Relaxed structures from a DFT study of the aqueous cleavage of the Si-O bond of Si(NHSiH3)(OSiH3)(OH)-OSiH3 (a cluster model of silicon oxynitride) by H3PO4; 3 further explicit waters

They can include metastable forms and fragments. Learned potentials proposed many of the starting structures.

The reactants' complex (20 H, 1 N, 10 O, 1 P and 4 Si atoms, singlet), relaxed in B3LYP-D4 in a continuum of water:
36
pbc="F F F"
O 0.983 -1.181 -0.569
Si 1.302 0.4 -0.501
N -0.193 1.254 0.036
Si -0.099 3 0.539
O 2.407 0.799 0.596
Si 3.192 0.515 2.029
O 1.671 0.981 -1.945
Si 1.522 1.075 -3.59
O -0.222 -1.705 4.068
P -0.593 -1.551 2.514
O -1.85 -2.515 2.379
O 0.598 -2.1 1.769
O -0.991 -0.134 2.191
O -1.345 -1.859 -1.896
O -2.094 0.782 -1.964
O -3.154 -2.277 0.12
H -0.449 -1.74 -1.505
H -0.928 1.142 -0.717
H -1.491 3.482 0.61
H 0.567 3.022 1.854
H 0.683 3.709 -0.491
H 2.23 0.645 3.144
H 3.777 -0.844 2.007
H 4.259 1.533 2.148
H 2.791 1.612 -4.127
H 0.399 1.983 -3.915
H 1.258 -0.277 -4.134
H -0.893 -1.348 4.673
H -2.354 -2.411 1.508
H 0.836 -1.633 0.342
H -0.569 0.698 0.873
H -1.245 -2.483 -2.631
H -1.891 -0.172 -2.111
H -1.897 1.222 -2.805
H -2.517 -2.152 -0.626
H -3.699 -1.474 0.125

The products' complex (20 H, 1 N, 10 O, 1 P and 4 Si atoms, singlet), relaxed in B3LYP-D4 in a continuum of water:
36
pbc="F F F"
O -0.759 -2.152 -0.131
Si 0.094 -0.962 0.57
N 0.979 -1.676 1.82
Si 1.265 -3.365 2.11
O -0.837 0.269 1.081
Si -2.187 0.6 1.971
O 0.914 3.278 0.654
Si 1.213 2.768 2.201
O -0.348 1.047 -2.111
P 1.15 0.741 -1.742
O 1.754 -0.026 -2.951
O 1.945 1.949 -1.403
O 1.118 -0.283 -0.548
O -1.737 -1.389 -2.538
O -1.322 3.081 -0.912
O 0.643 -2.234 -3.591
H -1.205 -1.965 -0.994
H 1.42 -1.035 2.482
H 0.029 -4.08 2.519
H 2.262 -3.462 3.203
H 1.791 -4.035 0.895
H -3.257 -0.368 1.631
H -2.624 1.973 1.634
H -1.873 0.508 3.415
H -0.072 2.762 2.937
H 1.813 1.412 2.202
H 2.145 3.706 2.878
H -1.526 -0.433 -2.528
H -0.782 1.848 -1.624
H 1.394 2.827 -0.096
H -2.652 -1.472 -2.846
H -0.283 -2.084 -3.283
H -2.144 2.908 -0.426
H -0.634 3.244 -0.222
H 0.979 -2.968 -3.054
H 1.329 -0.933 -3.202

An intermediate (20 H, 1 N, 10 O, 1 P and 4 Si atoms, singlet), relaxed in B3LYP-D4 in a continuum of water:
36
pbc="F F F"
O 1.798 -0.627 1.053
Si 0.744 0.558 0.555
N 1.199 1.502 2.24
Si 0.037 2.791 2.74
O 1.293 1.878 -0.264
Si 1.291 2.4 -1.828
O -0.823 0.581 1.087
Si -2.313 0.297 0.437
O -0.593 -2.568 -1.617
P 0.648 -1.604 -1.694
O 1.907 -2.208 -1.168
O 0.767 -1.263 -3.22
O 0.274 -0.293 -0.955
O 0.373 -2.444 2.647
O -1.186 0.182 -4.169
O -1.035 -3.678 0.674
H -0.531 -3.231 1.406
H 2.149 1.878 2.144
H -1.03 2.154 3.532
H 0.791 3.753 3.578
H -0.478 3.466 1.536
H 1.832 3.779 -1.818
H 2.151 1.545 -2.678
H -0.087 2.421 -2.377
H -3.3 0.824 1.409
H -2.546 -1.15 0.243
H -2.474 1.008 -0.854
H 0.926 -1.778 2.182
H 1.271 0.801 2.987
H 2.019 -1.294 0.359
H -2.01 -0.326 -4.241
H -0.204 -1.927 3.231
H 0.003 -0.716 -3.6
H -1.382 0.883 -3.525
H -0.758 -2.998 -0.705
H -0.72 -4.595 0.671

An intermediate (20 H, 1 N, 10 O, 1 P and 4 Si atoms, singlet), relaxed in B3LYP-D4 in a continuum of water:
36
pbc="F F F"
O -0.675 -0.265 1.755
Si 0.032 0.475 0.472
N -1.598 1.385 -0.064
Si -1.395 2.774 -1.205
O 0.758 1.924 0.666
Si 2.186 2.623 1.118
O 1.661 -0.406 0.984
Si 1.847 -1.352 2.376
O 1.459 -1.891 -2.356
P 0.096 -1.639 -1.783
O -1.071 -1.61 -2.727
O -0.135 -2.718 -0.625
O 0.116 -0.236 -1.011
O -3.204 -0.649 -1.404
O -2.405 -2.087 0.728
O 3.31 -0.741 -0.86
H -1.414 -0.892 1.558
H -2.069 1.718 0.787
H -2.671 2.922 -1.939
H -0.297 2.456 -2.134
H -1.115 3.977 -0.401
H 2.545 2.213 2.496
H 1.979 4.087 1.065
H 3.265 2.232 0.181
H 1.577 -0.522 3.564
H 3.272 -1.757 2.347
H 0.987 -2.55 2.334
H -0.998 -2.627 -0.139
H -2.253 0.693 -0.482
H 2.394 -0.51 0.227
H -4.027 -0.601 -1.911
H -2.504 -1.007 -2.015
H -2.92 -1.638 0.01
H -3.003 -2.714 1.161
H 2.695 -1.174 -1.524
H 3.576 0.106 -1.25
